Relaxed surfaces of Al2O3 (R-3c)

Miller indices refer to the conventional cell with roughly a = 4.8 Å, c = 13.0 Å. A slab's termination, or an adsorbate's site, needn't be the most stable one. Unless it was free, the lattice is the bulk crystal's, which may come from another functional.

A (13-41) slab (36 Al and 54 O atoms), relaxed in r2SCAN:
90
Lattice="8.4624 0 0 2.2043 8.8174 0 0 0 24.5534" pbc="T T F"
O 2.152 0.137 7.025
O 4.248 3.738 7.145
O 0.946 3.209 7.35
Al 1.211 1.465 7.652
Al 2.659 3.693 7.721
O 6.225 7.519 7.69
Al 4.373 7.248 7.977
O 6.783 2.684 8.131
Al 3.583 0.417 8.208
O 8.495 5.617 8.325
O 2.657 7.122 8.337
Al 5.392 3.794 8.496
O 2.683 2.042 8.585
O 8.506 0.887 8.753
Al 8.217 3.752 8.753
O 4.937 5.697 8.811
Al 6.843 6.265 8.785
Al 6.769 1.067 9.11
O 4.973 0.826 9.216
O 2.437 4.636 9.223
Al 9.866 6.225 9.344
O 4.651 8.389 9.507
O 6.828 4.553 9.65
O 9.335 8.023 9.94
Al 2.769 8.339 9.857
O 4.449 3.368 10.003
Al 2.566 2.91 10.265
O 9.194 3.07 10.406
Al 3.916 5.215 10.393
O 6.848 7.034 10.415
O 6.777 1.856 10.681
O 2.953 6.719 10.809
Al 5.823 8.472 10.9
Al 5.031 1.937 11.005
O 8.914 5.715 11.014
O 3.14 1.467 11.214
Al 6.986 5.284 11.308
Al 8.41 7.518 11.457
O 0.635 0.427 11.553
O 2.802 4.164 11.698
O 5.18 5.316 11.735
Al 8.16 2.029 11.751
O 5.154 0.202 11.868
Al 9.465 4.318 12.061
O 7.599 3.842 12.254
O 4.839 7.932 12.3
Al 2.973 7.457 12.492
O 5.079 2.755 12.686
Al 2.073 0.929 12.802
O 7.258 6.458 12.819
O 9.636 7.61 12.855
O 1.136 2.53 13
Al 4.028 4.257 13.096
Al 5.452 6.491 13.246
O 7.094 1.49 13.339
Al 5.203 1.02 13.549
O 3.524 6.06 13.539
Al 6.615 3.303 13.653
O 9.485 5.055 13.744
O 3.457 1.102 13.873
O 5.59 4.74 14.139
O 3.244 8.704 14.147
Al 8.522 6.56 14.161
Al 7.668 0.047 14.289
O 3.103 3.751 14.613
O 7.989 8.407 14.551
Al 1.207 3.436 14.697
O 5.61 7.222 14.904
O 7.787 3.386 15.046
Al 2.572 5.549 15.209
O 5.261 2.131 15.338
O 10.001 7.139 15.331
Al 3.465 1.89 15.444
O 7.501 6.077 15.743
O 1.728 2.07 15.801
Al 5.595 5.51 15.769
Al 4.221 8.022 15.8
O 7.551 0.915 15.968
Al 7.046 7.98 16.057
O 1.318 4.653 16.216
O 3.943 6.157 16.229
Al 6.651 2.54 16.346
O 3.451 0.273 16.422
Al 8.065 4.527 16.577
Al 9.779 8.082 16.832
Al 0.56 1.492 16.901
O 6.213 4.255 16.863
O 3.03 8.565 17.204
O 8.19 8.036 17.409
O 8.082 2.82 17.529
